Relaxed surfaces of TiN2Zn (P3m1)

Miller indices refer to the conventional cell with roughly a = 3.0 Å, c = 5.2 Å. A slab's termination, or an adsorbate's site, needn't be the most stable one. Unless it was free, the lattice is the bulk crystal's, which may come from another functional.

A (01-11) slab (14 N, 7 Ti and 7 Zn atoms), relaxed in PBEsol with the first 12 atoms held:
28
Lattice="3.0502 0 0 -1.5251 5.8102 0 0 0 29.6891" pbc="T T F"
N 1.525 1.18 12.056
Ti 0 2.404 12.419
N 1.525 3.935 12.626
Zn 0 5.281 12.928
N 0 2.381 14.408
Ti 1.525 3.605 14.772
N 0 5.136 14.979
Zn 0 0.672 15.281
N 1.525 3.582 16.761
Ti 0 4.806 17.125
N 0 0.527 17.332
Zn 1.525 1.873 17.634
N -0.003 4.65 7.442
Zn 0.007 2.81 7.805
Ti 1.517 5.755 7.818
N 1.53 1.518 7.943
N -0.003 0.014 9.75
Ti 1.528 1.313 10.01
N -0.001 2.751 10.325
Zn 1.523 4.076 10.48
N 0 4.801 19.169
Ti -0.001 0.171 19.414
N 1.526 1.759 19.709
Zn -0.001 3.113 19.99
N -0.001 0.248 21.609
Ti 1.527 1.516 21.622
N -0.003 2.961 22.069
Zn 1.522 4.239 22.145

A (11-20) slab (14 N, 7 Ti and 7 Zn atoms), relaxed in PBEsol:
28
Lattice="5.175 0 0 0 5.2831 0 0 0 23.8506" pbc="T T F"
N 4.207 1.516 7.31
Zn 2.51 2.265 7.251
N 1.215 3.62 7.328
Ti 0.116 5.203 7.573
Ti 5.1 2.503 8.677
N 1.244 0.913 8.778
Zn 2.34 4.481 8.831
N 4.243 4.341 8.874
N 4.236 1.718 10.382
Zn 2.311 1.818 10.366
N 1.291 3.565 10.392
Ti 0.015 5.147 10.459
N 1.244 0.886 11.925
Ti 5.118 2.494 11.925
Zn 2.321 4.399 11.925
N 4.228 4.356 11.925
Ti 0.015 5.147 13.392
N 4.236 1.718 13.469
Zn 2.311 1.818 13.485
N 1.291 3.565 13.459
N 4.243 4.341 14.977
Zn 2.34 4.481 15.02
N 1.244 0.913 15.073
Ti 5.1 2.503 15.174
Ti 0.116 5.203 16.278
N 4.207 1.516 16.541
N 1.215 3.62 16.523
Zn 2.51 2.265 16.6

A (01-12) slab (14 N, 7 Ti and 7 Zn atoms), relaxed in PBEsol with the first 12 atoms held:
28
Lattice="3.0502 0 0 0 7.3954 0 0 0 26.2683" pbc="T T F"
Zn 0 6.665 11.047
N 1.525 5.293 11.189
N 1.525 2.5 11.524
Ti 0 3.776 11.48
Zn 1.525 1.157 12.895
N 0 7.181 13.037
Ti 1.525 5.663 13.328
N 0 4.387 13.373
Zn 0 3.044 14.744
N 1.525 1.672 14.886
Ti 0 0.155 15.177
N 1.525 6.274 15.221
Zn 0 2.678 7.41
N 1.525 1.491 7.459
N 1.525 6.201 7.844
Ti 0 7.341 7.871
Zn 1.525 4.787 9.108
N 0 3.406 9.324
N 0 0.619 9.708
Ti 1.525 1.89 9.655
Zn 1.525 4.963 16.588
N 0 3.569 16.729
N 0 0.735 17.111
Ti 1.525 1.977 17.107
Zn 0 6.685 18.363
Ti 0 3.923 18.632
N 1.525 5.463 18.616
N 1.525 2.738 18.857

A (11-22) slab (16 N, 8 Ti and 8 Zn atoms), relaxed in PBEsol with the first 13 atoms held:
32
Lattice="5.2831 0 0 0 6.0071 0 0 0 25.3412" pbc="T T F"
N 1.761 4.006 10.753
N 0.881 1.34 10.952
Zn 3.522 4.92 11.292
Ti 2.642 2.137 11.422
N 4.403 3.231 12.067
N 3.522 0.566 12.266
Zn 0.881 4.145 12.605
Ti 0 1.363 12.736
N 1.761 2.457 13.38
N 0.881 5.799 13.58
Zn 3.522 3.371 13.919
Ti 2.642 0.588 14.05
N 4.403 1.682 14.694
Zn 1.346 1.217 7.808
N 2.001 5.575 8.143
N 0.993 2.902 8.308
Zn 3.627 0.389 8.908
Ti 2.509 3.877 8.959
N 4.419 4.746 9.519
N 3.506 2.146 9.598
Ti 5.232 2.956 9.918
Zn 0.841 5.714 9.927
N 3.525 5.017 14.855
Zn 0.889 2.616 15.277
Ti 0.062 6.001 15.362
N 1.761 0.851 15.987
N 0.821 4.245 16.313
Ti 2.654 5.07 16.488
Zn 3.447 1.77 16.708
N 4.251 0.041 17.341
N 3.481 3.508 17.494
Ti 4.974 4.454 17.802

A (01-11) slab (56 N, 28 Ti and 28 Zn atoms), relaxed in PBEsol with the first 56 atoms held:
112
Lattice="6.0071 0 0 -2.9094 11.8011 0 0 0 31.1694" pbc="T T F"
N 4.194 0.476 11.754
N 4.968 3.426 11.754
N -0.265 6.377 11.754
N 0.51 9.327 11.754
Zn -0.125 1.61 12.056
Zn 0.65 4.56 12.056
Zn 1.424 7.51 12.056
Zn 2.198 10.46 12.056
N 3.077 2.346 13.536
N 3.852 5.296 13.536
N -1.381 8.246 13.536
N -0.607 11.197 13.536
Ti 3.874 0.56 13.9
Ti 4.649 3.51 13.9
Ti -0.584 6.46 13.9
Ti 0.19 9.411 13.9
N -0.265 1.646 14.107
N 0.51 4.596 14.107
N 1.284 7.547 14.107
N 2.059 10.497 14.107
Zn 1.424 2.78 14.408
Zn 2.198 5.73 14.408
Zn 2.973 8.68 14.408
Zn -2.26 11.631 14.408
N 3.852 0.566 15.889
N 4.626 3.516 15.889
N -0.607 6.466 15.889
N 0.168 9.417 15.889
Ti 5.423 1.73 16.252
Ti 0.19 4.68 16.252
Ti 0.965 7.631 16.252
Ti 1.739 10.581 16.252
N 1.284 2.816 16.459
N 2.059 5.767 16.459
N 2.833 8.717 16.459
N -2.4 11.667 16.459
Zn 2.198 1 16.761
Zn 2.973 3.95 16.761
Zn 3.747 6.9 16.761
Zn -1.485 9.851 16.761
N 5.401 1.736 18.241
N 0.168 4.686 18.241
N 0.942 7.637 18.241
N 1.717 10.587 18.241
Ti 0.965 2.9 18.605
Ti 1.739 5.851 18.605
Ti 2.514 8.801 18.605
Ti -2.719 11.751 18.605
N 2.059 1.036 18.812
N 2.833 3.987 18.812
N 3.607 6.937 18.812
N -1.625 9.887 18.812
Zn 3.747 2.17 19.114
Zn 4.522 5.12 19.114
Zn -0.711 8.07 19.114
Zn 0.063 11.021 19.114
Zn 2.085 10.484 7.781
N 2.368 8.852 8.677
N -2.89 11.773 8.698
N 0.735 2.95 8.944
N 1.525 5.908 8.932
Ti 1.491 1.277 9.291
Zn 4.961 3.435 9.306
Ti 2.184 4.157 9.324
Zn -0.248 6.351 9.328
Ti 2.999 7.006 9.293
N 3.306 2.269 9.404
N 4.089 5.25 9.389
Ti -1.938 9.976 9.387
N -0.274 11.074 9.443
Zn 4.316 0.54 9.514
N -1.084 8.179 9.456
Zn 0.671 9.172 9.599
N 1.527 1.183 11.213
N 3.068 7.063 11.218
N -2.138 10.028 11.228
N 2.307 4.129 11.251
Ti 3.164 2.352 11.496
Ti 3.979 5.241 11.488
Ti -1.283 8.149 11.516
Ti -0.461 11.199 11.506
N 0.945 2.897 20.623
N 1.715 5.836 20.627
N 2.517 8.823 20.622
N -2.726 11.755 20.629
Ti 2.461 4.094 20.942
Ti 1.69 1.128 20.964
Ti 3.262 7.03 21.025
Ti -1.983 9.962 20.975
N 3.638 2.199 21.183
N 4.381 5.157 21.173
N -0.79 8.097 21.188
N -0.051 11.046 21.175
Zn 4.555 0.363 21.476
Zn -0.674 3.362 21.485
Zn 0.132 6.283 21.535
Zn 0.904 9.176 21.514
N 3.346 7.009 22.907
N 1.777 1.121 22.996
N 2.507 4.021 23.015
N -1.924 9.967 22.997
Ti 3.443 2.29 23.094
Ti 4.13 5.318 23.105
Ti -0.906 8.112 23.144
Ti -0.249 11.081 23.092
N 4.403 0.375 23.539
N 5.181 3.319 23.541
N 0.619 9.316 23.53
Zn 0.019 1.519 23.608
Zn 0.778 4.582 23.637
N -0.188 6.277 23.553
Zn 2.313 10.269 23.615
